Relaxed structures: amorphous SiO2/HfO2 with an oxide layer of 75% Lu and 25% Nd

Each slab has the added oxide between SiO2 below and HfO2 above. Learned potentials melted, quenched and relaxed it. DFT then relaxed only its middle, for up to 12 steps.

A slab (Hf24Lu6Nd2O108Si24), relaxed in r2SCAN:
164
Lattice="10.5 0 0 0 10.5 0 0 0 29" pbc="T T F"
O 6.88 1.986 5.379
O 9.453 3.037 5.368
O 0.9 5.006 5.472
O 8.8 5.603 5.593
O 7.811 8.13 5.614
O 8.746 0.333 5.752
O 3.539 5.602 5.77
O 6.226 5.941 5.872
O 4.389 0.881 6.031
Si 8.409 1.913 5.955
Si 9.922 4.499 5.988
O 1.839 7.519 5.983
O 4.967 3.49 6.077
Si 2.026 5.938 6.236
Si 7.684 6.596 6.215
Si 5.539 1.998 6.302
O 10.185 8.838 6.301
O 2.057 10.131 6.283
Si 4.941 5.082 6.388
Si 8.664 9.329 6.362
Si 1.22 8.806 6.725
Si 3.386 0.126 7.073
O 8.416 2.32 7.526
O 10.035 4.465 7.617
O 5.978 1.661 7.847
O 1.813 5.718 7.837
O 7.998 6.759 7.83
O 3.985 9.291 7.758
O 8.048 9.364 7.882
O 4.933 5.23 7.992
O 3.024 1.074 8.316
O 1.264 8.725 8.347
O 1.68 3.224 8.414
Si 0.859 4.606 8.531
O 5.887 7.891 8.541
Si 7.259 2.281 8.641
Si 7.469 8.053 8.682
Si 4.512 8.521 9.06
Si 2.759 2.338 9.199
O 6.713 3.694 9.195
Si 5.215 4.347 9.335
O 4.109 3.173 9.435
O 10.219 10.482 9.573
O 7.909 1.405 9.843
Si 0.504 9.033 9.759
O 10.07 7.647 9.944
O 0.514 5.039 10.043
O 4.869 9.875 9.999
O 3.825 7.564 10.179
O 7.521 8.329 10.284
Si 9.319 0.944 10.578
O 2.202 1.642 10.554
O 8.515 5.597 10.637
O 5.225 5.159 10.722
Si 9.985 6.184 10.678
O 1.344 9.075 11.113
O 9.962 2.181 11.377
Si 4.814 10.266 11.546
Si 7.63 9.242 11.601
O 8.836 10.269 11.631
Lu 6.878 5.811 11.847
Si 3.922 7.633 11.83
O 2.876 3.614 11.927
O 4.38 1.26 11.999
Si 2.901 1.993 11.962
O 6.317 10.036 12.137
O 0.002 6.15 12.225
O 3.838 9.202 12.315
O 2.768 6.746 12.524
O 5.25 7.04 12.59
Nd 0.485 3.76 12.675
O 7.912 8.039 12.698
Lu 4.077 4.956 13.025
Nd 0.943 8.105 13.071
O 2.043 1.6 13.25
O 6.24 4.393 13.317
Si 8.241 8.516 14.241
O 9.104 9.847 14.204
O 2.447 4.127 14.427
O 9.409 4.658 14.627
O 9.259 7.376 14.72
Lu 7.375 3.83 15.002
O 6.852 8.739 15.02
O 4.2 5.792 15.103
O 0.944 6.283 15.117
O 1.254 9.341 15.065
O 0.16 1.902 15.212
Lu 2.197 2.195 15.301
Lu 5.499 0.093 15.392
Si 9.845 6.02 15.411
O 6.944 1.747 15.5
Hf 5.555 7.158 15.512
O 4.278 8.739 15.54
O 7.109 5.872 15.639
Hf 10.211 0.117 15.675
Hf 2.47 5.466 16.04
O 3.463 0.625 16.081
Hf 2.595 9.276 16.57
O 1.904 3.745 16.971
O 9.645 6.189 17.028
O 8.782 0.242 17.091
O 2.745 7.163 17.25
O 8.546 3.507 17.346
O 6.076 3.653 17.262
O 5.935 0.206 17.423
O 0.811 10.262 17.424
Hf 7.402 1.705 17.549
O 5.615 7.001 17.484
Lu 7.362 5.524 17.759
O 3.408 9.241 18.5
O 8.82 8.501 18.698
O 3.607 5.049 18.801
O 3.623 2.143 18.896
Hf 2.182 3.554 18.913
Hf 4.291 7.296 18.887
Hf 9.859 10.208 18.865
Hf 4.764 0.11 19.021
Hf 5.141 3.623 18.983
Hf 10.033 6.983 18.988
Hf 9.577 3.48 19.097
O 8.761 1.621 19.176
O 6.139 1.831 19.43
O 0.768 2.189 19.394
O 0.81 5.066 19.414
O 8.78 5.369 19.363
O 6.079 5.307 19.529
O 0.695 8.647 19.53
O 5.636 8.81 19.538
O 4.763 0.047 21.126
O 10.011 0.045 21.122
O 4.761 3.545 21.126
O 10.01 3.54 21.118
O 4.761 7.045 21.125
O 10.009 7.043 21.118
O 2.042 0.043 21.317
O 7.292 0.049 21.32
O 2.041 3.546 21.313
O 7.29 3.547 21.32
O 2.041 7.044 21.318
O 7.29 7.048 21.325
Hf 0.927 1.794 21.599
Hf 6.176 1.798 21.609
Hf 0.928 5.293 21.6
Hf 6.178 5.297 21.61
Hf 0.928 8.794 21.601
Hf 6.179 8.798 21.608
Hf 3.514 0.044 22.709
Hf 8.766 0.047 22.709
Hf 3.512 3.544 22.709
Hf 8.766 3.544 22.707
Hf 3.515 7.043 22.71
Hf 8.768 7.045 22.709
O 2.369 1.797 23.125
O 4.812 1.794 23.086
O 7.621 1.798 23.134
O 10.064 1.795 23.078
O 2.369 5.294 23.13
O 4.813 5.296 23.084
O 7.623 5.295 23.136
O 10.064 5.293 23.075
O 2.37 8.795 23.131
O 4.812 8.794 23.081
O 7.622 8.801 23.135
O 10.064 8.79 23.078

A slab (Hf24Lu6Nd2O108Si24), relaxed in r2SCAN:
164
Lattice="10.5 0 0 0 10.5 0 0 0 30" pbc="T T F"
O 8.882 0.385 5.403
O 0.942 1.291 5.497
O 3.593 0.827 5.63
O 0.524 9.231 5.626
O 6.196 0.616 5.715
O 0.556 6.672 5.857
Si 10.387 0.167 5.983
O 2.601 3.229 6.138
Si 7.65 1.052 6.249
Si 2.325 1.642 6.239
O 7.774 2.646 6.196
O 9.667 4.363 6.354
O 2.803 8.039 6.362
O 5.389 7.23 6.545
Si 1.197 8.036 6.478
Si 4.857 0.524 6.614
O 7.023 5.058 6.619
Si 0.125 5.529 6.924
Si 8.195 3.984 6.975
O 4.294 5.002 6.95
Si 5.708 5.776 7.207
Si 4.173 8.086 7.223
O 4.696 9.592 7.315
Si 2.924 4.26 7.354
O 10.269 0.291 7.593
O 1.544 5.079 7.584
O 7.701 0.554 7.801
O 2.305 1.253 7.842
O 4.858 1.587 7.872
O 9.619 6.216 8.018
O 0.794 8.129 8.076
O 8.791 8.791 8.498
Si 8.999 10.402 8.503
O 8.339 3.732 8.572
Si 3.509 1.893 8.749
O 3.883 7.493 8.716
O 3.242 3.494 8.759
O 5.988 5.991 8.794
Si 9.894 7.629 8.754
Si 4.962 6.846 9.765
O 9.553 0.028 10.066
Si 7.942 3.703 10.108
O 3.434 1.303 10.244
O 6.349 3.328 10.264
O 9.977 7.756 10.403
O 8.053 5.251 10.64
O 5.929 7.805 10.646
O 3.952 6.177 10.834
O 8.923 2.822 11.006
Si 9.537 9.263 11.12
O 7.928 9.273 11.506
Si 3.193 1.818 11.768
Si 5.851 3.138 11.809
O 4.186 3.188 11.929
Si 6.814 8.131 11.953
O 1.765 2.418 12.208
O 1.802 5.406 12.229
Si 3.066 6.44 12.169
O 6.24 1.691 12.267
Si 7.879 5.305 12.254
O 7.696 6.896 12.544
O 10.364 9.149 12.468
O 6.602 4.363 12.647
Lu 0.175 6.826 12.592
O 2.373 7.837 12.578
Lu 10.123 2.922 12.741
O 3.585 0.61 12.812
O 9.339 4.995 12.9
O 6.107 8.845 13.171
Lu 7.281 0.305 13.279
O 4.071 5.926 13.37
Lu 2.817 3.957 13.774
O 8.74 1.849 13.983
Si 4.108 0.944 14.36
O 0.835 3.555 14.505
O 4.019 2.511 14.584
O 0.485 7.089 14.614
Lu 1.994 8.84 14.565
O 5.585 0.383 14.691
Si 4.391 6.337 14.956
O 5.941 6.431 15.239
O 3.766 7.835 15.28
O 8.091 10.079 15.254
O 3.011 0.243 15.417
O 3.39 5.203 15.618
Nd 6.284 8.695 15.571
Hf 8.601 1.39 15.944
Si 0.712 3.206 16.086
O 10.48 1.771 16.289
Hf 0.483 6.582 16.566
O 1.482 8.332 16.618
O 2.214 3.062 16.683
O 7.813 3.035 16.817
O -0.001 4.52 16.764
O 4.867 9.741 17.18
O 4.717 2.979 17.266
Hf 3.474 1.202 17.458
Hf 3.46 4.501 17.625
Lu 3.35 8.199 17.638
O 4.532 6.29 17.683
O 7.635 0.745 17.929
O 9.535 6.811 17.859
O 7.176 8.146 17.942
O 1.94 6.066 17.953
Hf 6.467 2.648 18.211
O 2.505 10.19 18.424
O 6.594 4.612 18.668
Nd 9.04 4.548 18.805
Hf 6.117 6.574 18.826
Hf 6.089 9.91 18.794
O 5.069 1.134 18.943
O 2.675 2.313 18.938
O 10.17 2.557 18.944
O 10.087 9.812 18.879
Hf 9.012 8.12 19.371
O 5.17 8.249 19.478
Hf 9.155 0.996 19.581
O 3.408 4.771 19.751
O 7.658 2.521 19.933
O 2.852 8.024 19.891
Hf 1.806 6.204 19.996
O 7.876 6.486 20.001
Hf 1.404 9.606 19.953
O 7.759 9.774 20.02
O 0.411 7.726 20.052
Hf 1.317 2.766 20.191
O 0.58 4.672 20.161
O 0.682 0.904 20.566
O 5.396 6.281 20.951
O 5.355 9.959 21.107
O 5.312 2.854 21.165
Hf 4.311 8.137 21.455
O 8.779 1.039 21.625
O 8.735 4.504 21.619
O 8.821 8.168 21.599
O 2.87 9.926 21.625
O 2.854 2.785 21.691
Hf 4.385 4.585 21.652
O 2.947 6.312 21.745
Hf 4.444 1.14 21.767
Hf 7.3 2.836 21.975
Hf 7.299 6.34 21.974
Hf 7.3 9.837 21.977
O 6.409 1.087 22.6
O 0.385 2.827 22.631
O 6.411 4.587 22.592
O 0.384 6.333 22.634
O 6.409 8.087 22.601
O 0.383 9.831 22.642
Hf 9.821 1.085 23.347
Hf 9.823 4.585 23.334
Hf 9.821 8.085 23.343
O 3.462 1.083 23.52
O 3.464 4.587 23.519
O 3.466 8.085 23.531
Hf 2.135 2.832 23.567
Hf 2.136 6.334 23.569
Hf 2.136 9.831 23.573
O 8.607 2.835 23.694
O 8.605 6.329 23.689
O 8.605 9.831 23.7
O 1.096 1.085 24.416
O 1.096 4.58 24.407
O 1.095 8.08 24.414

A slab (Hf24Lu6Nd2O108Si24), relaxed in r2SCAN:
164
Lattice="10.5 0 0 0 10.5 0 0 0 29" pbc="T T F"
O 8.595 2.858 5.226
O 0.786 3.398 5.402
O 10.207 0.818 5.49
O 5.875 2.416 5.547
O 2.65 5.409 5.564
O 3.262 2.797 5.7
Si 10.053 2.413 5.828
O 3.583 8.041 5.774
O 1.741 9.798 5.766
O 4.184 0.282 5.986
Si 7.246 3.088 6.127
Si 2.167 3.931 6.105
Si 4.482 1.883 6.231
O 9.866 8.601 6.184
O 5.073 6.066 6.338
Si 0.245 10.005 6.3
O 7.181 4.684 6.409
Si 3.532 6.531 6.378
O 7.477 7.368 6.375
Si 3.209 9.513 6.361
Si 6.567 6.095 6.912
Si 8.673 8.107 7.208
O 10.048 2.59 7.438
O 7.49 2.323 7.536
O 2.063 4.099 7.739
O 4.572 2.184 7.82
O 2.935 6.519 7.898
O 0.291 10.341 7.89
O 3.147 9.309 7.964
O 8.343 9.506 8.003
Si 8.811 2.454 8.458
O 6.499 6.269 8.533
O 8.938 7.068 8.477
Si 2.335 5.307 8.81
Si 9.527 10.202 8.9
Si 4.795 1.667 9.344
O 8.97 1.137 9.376
O 9.032 3.747 9.364
O 0.733 5.429 9.356
Si 2.945 9.879 9.447
Si 7.711 6.77 9.543
O 4.415 0.101 9.684
O 1.957 0.652 9.818
O 6.215 1.972 10.043
O 3.69 2.578 10.116
Si 9.884 4.909 10.081
O 10.089 9.355 10.146
O 3.169 5.274 10.171
O 2.265 8.676 10.281
O 8.623 5.85 10.499
O 7.079 7.72 10.699
Si 2.433 1.83 10.798
O 1.268 2.885 11.072
Si 0.808 8.759 11.111
O 5.368 5.963 11.347
Si 6.709 1.621 11.566
Si 3.837 5.574 11.613
O 0.316 7.338 11.635
O 10.147 4.548 11.667
O 7.018 0.103 11.862
O 7.897 2.665 11.953
Si 6.39 7.018 12.041
O 2.971 1.498 12.308
O 1.078 9.77 12.329
Si 0.622 3.509 12.416
O 3.812 4.132 12.43
O 5.525 2.078 12.663
O 3.186 6.545 12.709
Si 4.034 2.59 12.896
O 5.674 8.155 12.947
O 10.226 2.356 13.139
O 7.36 6.221 13.056
Nd 9.593 6.356 13.153
Si 8.573 2.607 13.44
O 1.327 4.359 13.559
Lu 6.818 9.834 13.82
Nd 10.325 0.047 13.915
O 8.222 1.191 14.132
O 8.971 8.585 14.059
O 8.479 4.016 14.192
Lu 4.017 7.84 14.313
O 3.689 2.788 14.462
Hf 3.037 4.938 14.614
O 4.857 5.832 14.762
O 4.833 10.03 14.784
Lu 6.801 4.958 15.207
O 2.28 6.697 15.21
Lu 4.676 1.422 15.755
O 6.352 2.915 15.991
O 0.15 9.736 15.962
O 7.421 9.73 15.959
O 7.772 6.765 16.081
Hf 8.997 8.465 16.095
O 2.744 4.343 16.537
O 2.986 1.303 17.217
Lu 1.789 6.404 17.3
O 10.44 7.56 17.343
O 2.825 8.348 17.49
O 0.386 1.536 17.554
O 0.454 4.615 17.634
O 8.101 4.621 17.613
O 5.659 4.956 17.598
Lu 1.594 10.087 17.585
O 5.541 1.112 17.681
O 5.615 8.134 17.68
Hf 1.728 3.036 17.79
Hf 6.728 9.916 17.832
Hf 7.021 2.882 17.939
Hf 7.015 6.476 18.026
O 8.055 0.973 18.137
O 8.21 8.595 18.182
O 3.237 6.296 18.97
O 3.239 3.083 19.149
Hf 9.627 4.698 19.125
Hf 4.134 8.205 19.062
Hf 4.211 1.191 19.205
Hf 9.733 1.373 19.174
Hf 4.475 4.776 19.194
Hf 9.832 7.95 19.233
O 3.106 10.06 19.349
O 8.542 3.002 19.428
O 8.477 6.399 19.416
O 0.172 9.914 19.416
O 5.762 2.964 19.573
O 5.682 9.962 19.647
O 0.576 2.972 19.651
O 0.54 6.407 19.677
O 5.719 6.461 19.697
O 4.573 1.202 21.3
O 9.823 1.208 21.294
O 4.569 4.706 21.297
O 9.818 4.708 21.295
O 4.571 8.206 21.3
O 9.821 8.2 21.297
O 1.848 1.201 21.496
O 7.1 1.202 21.486
O 1.847 4.702 21.5
O 7.096 4.702 21.488
O 1.848 8.196 21.498
O 7.098 8.203 21.488
Hf 0.734 2.952 21.781
Hf 5.982 2.952 21.778
Hf 0.732 6.449 21.787
Hf 5.982 6.452 21.777
Hf 0.736 9.949 21.781
Hf 5.982 9.953 21.782
Hf 3.319 1.2 22.885
Hf 8.57 1.202 22.877
Hf 3.32 4.7 22.886
Hf 8.566 4.702 22.879
Hf 3.32 8.199 22.887
Hf 8.567 8.201 22.879
O 9.861 2.954 23.25
O 9.861 9.955 23.248
O 2.171 2.95 23.312
O 4.613 2.951 23.251
O 7.419 2.952 23.305
O 2.173 6.449 23.318
O 4.616 6.452 23.254
O 7.42 6.452 23.303
O 9.861 6.451 23.259
O 2.171 9.948 23.31
O 4.613 9.954 23.257
O 7.421 9.953 23.305

A slab (Hf24Lu6Nd2O108Si24), relaxed in r2SCAN:
164
Lattice="10.5 0 0 0 10.5 0 0 0 29" pbc="T T F"
O 2.804 2.815 5.319
O 8.186 3.61 5.3
O 4.209 0.537 5.53
O 5.684 2.677 5.466
O 0.268 4.088 5.64
O 9.304 6.249 5.557
O 7.726 0.898 5.684
O 0.856 7.983 5.742
Si 4.201 2.12 5.892
Si 7.235 2.443 5.975
Si 9.264 4.665 5.973
O 3.549 8.567 6.05
O 8.827 8.846 5.983
O 6.186 9.282 5.963
Si 1.425 3.113 6.211
Si 9.853 7.605 6.293
Si 4.667 9.713 6.351
Si 7.643 9.903 6.376
O 0.707 1.694 6.604
Si 2.077 8.446 6.725
O 1.689 9.894 7.33
O 4.124 2.274 7.498
O 8.797 4.752 7.528
O 7.365 2.613 7.597
O 1.978 3.761 7.596
Si 0.971 0.713 7.887
O 10.065 7.369 7.919
O 4.688 10.034 7.939
O 2.145 7.383 7.958
O 7.71 10.076 7.986
Si 2.926 2.761 8.465
Si 7.881 3.848 8.515
O 10.11 0.345 8.65
O 1.993 1.491 8.895
Si 0.854 7.152 8.922
Si 8.687 10.277 9.302
O 9.261 3.4 9.441
O 0.51 5.642 9.36
O 6.921 4.657 9.492
Si 4.619 9.998 9.55
O 3.366 3.71 9.738
O 3.54 8.824 9.997
O 4.378 0.969 10.114
O 8.025 1.057 10.081
Si 10.219 4.486 10.179
O 1.049 8.043 10.27
O 8.793 9.037 10.33
O 5.943 9.464 10.414
O 1.06 3.943 10.939
Si 2.568 4.633 10.863
O 2.786 6.285 10.889
Si 2.553 7.942 10.918
Si 7.395 4.687 11.09
O 9.047 5.188 11.124
O 7.18 3.12 11.504
Si 7.988 1.689 11.561
O 6.777 5.915 11.848
Lu 4.152 2.067 11.963
Nd 8.567 7.479 12.039
Si 6.081 9.852 11.96
O 3.321 4.12 12.186
O 2.494 1.082 12.342
O 9.367 1.746 12.32
O 6.943 0.658 12.385
O 2.59 8.649 12.42
O 4.67 10.376 12.622
O 6.505 8.583 12.849
Si 3.057 10.155 12.975
O 0.387 4.356 13.431
O 5.507 3.125 13.455
O 10.397 6.976 13.502
Nd 0.703 2.184 13.567
Lu 4.133 4.819 14.111
Si 0.671 5.709 14.205
O 4.792 6.973 14.252
Si 6.199 7.76 14.315
O 7.601 6.99 14.406
O 3.104 2.752 14.484
O 2.275 6.021 14.461
O 2.979 10.073 14.611
O 8.952 9.56 14.674
O 7.692 2.405 14.916
Si 6.19 2.957 14.921
Lu 7.407 0.284 15.11
Lu 9.429 7.702 15.342
Lu 2.938 7.928 15.358
O 5.999 8.949 15.438
O 5.406 1.642 15.649
O 5.655 4.386 15.569
O 10.473 5.615 15.68
Hf 3.142 1.45 15.849
O 1.106 1.894 15.912
O 1.016 8.298 16.059
O 4.057 7.445 17.215
O 7.044 0.058 17.325
O 3.852 2.705 17.364
O 6.774 7.047 17.45
O 1.813 0.06 17.52
O 9.477 7.219 17.534
O 4.405 10.481 17.487
O 9.786 0.005 17.637
O 9.512 3.411 17.58
Lu 5.697 5.236 17.581
Hf 5.765 8.826 17.628
O 6.68 3.369 17.689
Hf 0.104 5.238 17.673
Hf 5.734 1.637 17.868
Hf 0.448 1.779 17.856
Hf 0.54 8.818 17.931
O 1.494 3.85 18.068
O 1.491 6.615 18.229
Hf 3.101 0.005 19.093
Hf 3.074 3.318 19.101
Hf 8.189 3.456 19.103
Hf 8.176 7.035 19.088
Hf 3.175 7.143 19.072
Hf 8.375 10.497 19.096
O 4.103 5.223 19.247
O 7.138 8.829 19.198
O 7.124 5.27 19.266
O 7.155 1.622 19.379
O 1.885 1.693 19.375
O 1.982 8.812 19.362
O 9.644 5.296 19.497
O 4.525 8.739 19.471
O 4.484 1.71 19.576
O 9.673 1.75 19.575
O 9.682 8.751 19.591
O 3.293 -0.001 21.213
O 3.289 3.488 21.209
O 8.54 3.496 21.213
O 3.295 6.994 21.209
O 8.543 6.992 21.214
O 8.544 10.492 21.213
O 0.568 3.493 21.409
O 5.818 3.491 21.407
O 0.571 6.992 21.403
O 5.821 6.994 21.41
O 0.57 10.492 21.411
O 5.822 10.493 21.404
Hf 4.703 1.741 21.697
Hf 9.956 1.742 21.697
Hf 4.707 5.242 21.692
Hf 9.954 5.243 21.697
Hf 4.708 8.744 21.695
Hf 9.956 8.742 21.697
Hf 2.041 3.491 22.796
Hf 7.289 3.491 22.797
Hf 2.042 6.991 22.792
Hf 7.293 6.992 22.8
Hf 2.042 10.492 22.798
Hf 7.291 10.492 22.797
O 0.893 1.743 23.224
O 3.335 1.744 23.172
O 6.142 1.742 23.223
O 8.583 1.745 23.168
O 0.895 5.245 23.222
O 3.336 5.241 23.163
O 6.144 5.242 23.221
O 8.586 5.244 23.172
O 0.895 8.739 23.223
O 3.336 8.744 23.164
O 6.145 8.746 23.225
O 8.586 8.742 23.17

A slab (Hf24Lu6Nd2O108Si24), relaxed in r2SCAN:
164
Lattice="10.5 0 0 0 10.5 0 0 0 29" pbc="T T F"
O 7.322 1.73 5.17
O 6.641 9.567 5.25
O 9.236 10.458 5.279
O 7.495 7.1 5.436
O 0.609 8.67 5.395
O 7.77 4.581 5.488
O 1.306 0.767 5.639
Si 7.697 0.242 5.723
O 10.034 6.24 5.702
O 4.83 7.526 5.838
O 2.22 6.694 5.896
Si 0.179 10.134 5.934
Si 6.352 8.117 5.982
O 3.028 2.708 6.109
Si 7.357 3.101 6.077
Si 8.454 5.959 6.078
O 4.219 4.967 6.198
Si 0.727 7.261 6.196
Si 3.73 6.478 6.463
O 5.844 3.1 6.694
Si 1.938 1.7 6.811
Si 4.263 3.494 6.865
O 8.655 2.882 7.006
O 7.672 0.173 7.357
O 0.671 2.4 7.612
O 6.643 8.289 7.565
O 0.143 10.117 7.564
O 8.443 6.073 7.712
O 0.541 7.594 7.797
O 2.887 0.908 7.897
O 3.634 6.554 8.06
Si 9.725 2.888 8.193
Si 7.491 9.409 8.366
O 3.903 3.24 8.458
Si 0.024 8.908 8.645
O 10.012 4.357 8.828
O 8.917 8.881 8.917
Si 3.423 1.834 9.144
Si 8.883 5.544 9.164
O 4.411 8.691 9.421
O 4.741 0.957 9.504
O 9.225 1.93 9.462
Si 4.03 7.104 9.494
O 6.73 9.857 9.72
O 7.534 4.974 9.824
O 5.07 6.026 10.025
O 0.91 8.985 10.009
Si 5.123 10.007 9.988
O 9.598 6.595 10.166
O 2.454 2.185 10.322
O 2.698 7.019 10.386
Si 6.485 5.814 10.784
Nd 1.385 4.029 11
O 7.037 7.278 11.049
Si 9.083 1.734 11.117
Si 1.767 8.114 11.144
O 5.126 10.042 11.598
O 7.766 2.614 11.679
O 8.992 0.249 11.796
O 10.267 2.615 11.781
Si 9.746 6.727 11.831
O 0.817 7.075 11.919
O 6.163 4.762 11.975
Lu 7.272 9.135 12.041
O 2.672 9.007 12.137
O 5.234 2.282 12.237
O 9.428 5.292 12.391
Si 6.487 3.277 12.488
Si 5.099 0.75 12.744
O 9.103 7.991 12.713
O 1.919 4.351 12.976
O 1.376 0.542 13.235
O 6.475 0.306 13.447
Lu 9.253 3.495 13.498
O 3.751 0.582 13.553
Si 2.377 9.78 13.603
O 6.771 7.852 13.749
O 7.024 3.37 14.034
Hf 10.239 10.287 13.994
O 1.09 8.726 14.15
Si 8.258 7.828 14.274
O 9.242 1.516 14.536
Lu 2.245 4.429 14.915
O 8.538 9.339 14.875
O 9.059 6.672 15.006
O 4.364 4.483 15.095
O 10.35 3.969 15.22
O 3.105 9.604 15.165
Lu 7.341 0.785 15.283
Hf 3.461 1.05 15.802
O 5.305 1.799 15.778
O 0.512 0.053 15.888
O 2.111 2.501 15.924
Hf 5.846 3.84 16.093
Lu 10.424 2.034 16.41
Hf 9.71 5.46 16.428
O 1.302 6 16.36
O 7.708 2.388 16.595
Nd 1.612 8.575 16.591
O 7.45 5.165 16.691
O 3.506 0.365 17.638
O 4.484 4.227 17.726
O 9.803 3.814 17.852
O 9.342 6.903 17.894
O 3.438 7.341 17.938
O 9.38 0.747 17.994
Lu 2.651 5.497 18.033
O 6.38 7.622 18.383
Hf 7.784 1.99 18.524
Hf 7.471 5.97 18.575
O 6.275 0.789 18.82
O 0.868 9.011 18.848
O 6.893 3.741 18.884
Hf 4.447 0.498 19.386
O 1.001 2.006 19.415
O 0.96 5.579 19.396
Hf 4.775 7.394 19.485
Hf 10.429 0.186 19.561
Hf 10.287 7.368 19.619
Hf 0.048 3.699 19.695
Hf 5.08 4.046 19.665
O 3.65 5.588 20.019
O 6.071 5.793 20.007
O 3.957 2.293 20.062
O 8.894 5.778 20.11
O 9.171 9.122 20.143
O 3.959 9.178 20.081
O 8.988 2.261 20.151
O 4.944 0.431 21.744
O 4.942 3.934 21.744
O 4.943 7.431 21.742
O 10.195 7.435 21.75
O 10.195 0.431 21.754
O 10.194 3.929 21.751
O 2.416 0.435 21.937
O 7.669 0.432 21.944
O 2.413 3.932 21.936
O 7.668 3.933 21.944
O 2.417 7.433 21.944
O 7.666 7.435 21.939
Hf 3.533 2.184 22.223
Hf 8.784 2.183 22.236
Hf 3.53 5.682 22.226
Hf 8.78 5.685 22.229
Hf 3.533 9.184 22.224
Hf 8.785 9.183 22.235
Hf 0.951 0.432 23.335
Hf 6.197 0.431 23.33
Hf 0.946 3.931 23.334
Hf 6.194 3.932 23.33
Hf 0.946 7.432 23.334
Hf 6.194 7.432 23.329
O 4.901 2.185 23.697
O 10.152 2.184 23.712
O 4.896 5.683 23.701
O 10.149 5.687 23.702
O 4.901 9.184 23.698
O 10.155 9.181 23.709
O 2.096 2.183 23.753
O 7.341 2.182 23.757
O 2.091 5.678 23.754
O 7.339 5.685 23.753
O 2.097 9.186 23.753
O 7.343 9.18 23.757

A slab (Hf24Lu6Nd2O108Si24), relaxed in r2SCAN:
164
Lattice="10.5 0 0 0 10.5 0 0 0 29" pbc="T T F"
O 2.17 0.05 5.104
O 4.675 0.869 5.129
O 9.89 1.242 5.063
O 7.197 1.579 5.306
O 4.207 8.718 5.465
O 5.341 3.475 5.584
Si 3.661 10.243 5.733
Si 0.76 0.581 5.756
Si 5.706 1.906 5.849
O 4.379 6.017 5.843
O 2.787 3.875 5.945
Si 8.631 1.666 6.056
Si 4.265 4.461 6.298
Si 4.683 7.5 6.456
O 0.191 9.733 6.463
O 8.65 3.185 6.645
O 0.354 4.46 6.614
O 1.183 1.843 6.681
O 6.298 7.531 6.717
Si 1.56 3.396 6.893
O 8.454 5.859 7.02
Si 9.352 4.511 7.249
O 8.646 0.603 7.299
O 3.704 10.429 7.359
O 5.608 1.663 7.466
Si 7.62 7.162 7.604
O 8.622 8.437 7.601
Si 9.533 9.768 7.605
O 3.813 7.754 7.811
O 4.452 4.374 7.922
Si 4.726 0.668 8.389
O 2.054 3.38 8.438
O 9.582 4.357 8.845
Si 3.614 3.458 9.003
O 10.313 9.835 9.047
O 7.444 6.457 9.082
O 4.032 1.882 9.275
Si 3.845 8.51 9.264
O 4.964 9.785 9.29
O 2.377 9.156 9.631
Si 8.673 5.518 9.761
O 9.7 6.749 10.165
Si 0.97 9.726 10.186
O 3.928 4.356 10.294
O 4.159 7.259 10.256
O 1.158 0.714 10.865
O 8.161 4.748 11.04
Si 3.771 5.833 10.986
O 2.129 5.844 11.105
O 0.682 3.501 11.366
O 0.453 8.7 11.407
Si 10.028 7.324 11.627
Si 0.616 1.919 11.843
O 6.285 2.248 11.822
Si 1.2 4.93 12.04
O 9.607 1.536 12.239
Lu 8.064 3.082 12.211
O 4.479 5.763 12.393
O 0.082 6.032 12.471
O 8.868 7.926 12.608
O 4.753 0.241 12.747
Si 5.175 1.786 12.846
O 3.885 2.79 12.902
O 1.494 1.816 13.242
O 1.879 4.428 13.428
Si 2.566 2.961 13.797
Nd 10.285 10.056 13.899
O 6.513 7.506 14.018
Si 8.09 7.615 14.064
O 7.705 3.813 14.168
Lu 4.725 6.422 14.279
O 5.716 1.807 14.447
O 3.718 8.444 14.369
O 8.784 6.268 14.693
Hf 4.732 10.207 14.688
O 8.584 8.914 14.908
Si 8.597 4.742 15.177
O 9.699 1.025 15.319
O 3.24 0.57 15.441
O 2.745 3.184 15.374
O 10.019 3.999 15.438
O 1.128 8.835 15.415
O 2.573 6.498 15.468
Si 2.582 8.117 15.513
O 5.343 4.98 15.682
Hf 6.201 3.218 15.843
Lu 1.38 4.799 16.115
O 5.912 9.842 16.245
O 7.763 4.547 16.546
Hf 9.654 2.225 16.862
O 3.17 8.738 16.91
O 7.541 1.96 17.003
Lu 8.101 9.476 16.999
Lu 3.07 1.773 17.136
O 1.147 2.856 17.381
O 4.973 2.846 17.461
O 6.749 7.996 17.742
O 9.651 8.078 17.71
Lu 1.032 9.192 17.777
O 9.892 0.418 17.914
Hf 4.996 8.912 17.919
O 0.55 5.439 17.964
Nd 6.384 5.816 17.989
O 4.373 6.962 18.272
O 4.735 0.452 18.388
O 2.143 0.217 18.601
O 9.466 3.364 18.593
Hf 6.466 1.658 18.757
O 7.465 10.369 18.925
Hf 10.095 6.795 19.162
O 1.591 7.624 19.241
Hf 0.985 3.653 19.324
O 6.437 3.779 19.291
O 8.245 5.877 19.336
O 2.79 2.469 19.5
O 2.671 4.968 19.641
Hf 9.247 0.374 19.916
Hf 3.338 6.942 19.926
Hf 3.488 0.445 19.982
Hf 4.329 3.767 19.965
O 4.274 8.967 20.016
Hf 8.388 3.964 20.099
O 7.863 1.955 20.233
O 10.134 9.105 20.327
O 0.092 1.98 20.433
O 5.052 1.858 20.457
O 10.416 5.096 20.462
O 5.016 5.603 20.473
O 3.838 0.216 22.069
O 9.088 0.214 22.063
O 3.847 3.709 22.068
O 9.098 3.703 22.064
O 3.84 7.219 22.072
O 9.092 7.213 22.065
O 1.116 0.214 22.263
O 6.366 0.212 22.265
O 1.125 3.711 22.257
O 6.375 3.711 22.256
O 1.118 7.213 22.264
O 6.367 7.214 22.266
Hf 0.004 1.963 22.549
Hf 0.009 5.459 22.547
Hf 0.003 8.964 22.549
Hf 5.254 1.963 22.552
Hf 5.258 5.46 22.553
Hf 5.251 8.964 22.557
Hf 7.839 0.212 23.65
Hf 7.842 3.708 23.648
Hf 7.842 7.211 23.65
Hf 2.587 0.214 23.654
Hf 2.591 3.711 23.651
Hf 2.589 7.213 23.654
O 3.882 1.964 24.026
O 9.132 1.958 24.023
O 3.886 5.462 24.022
O 9.137 5.457 24.016
O 3.88 8.968 24.029
O 9.133 8.963 24.02
O 1.44 1.966 24.078
O 6.692 1.964 24.078
O 1.445 5.46 24.077
O 6.697 5.459 24.077
O 1.44 8.963 24.077
O 6.692 8.962 24.08
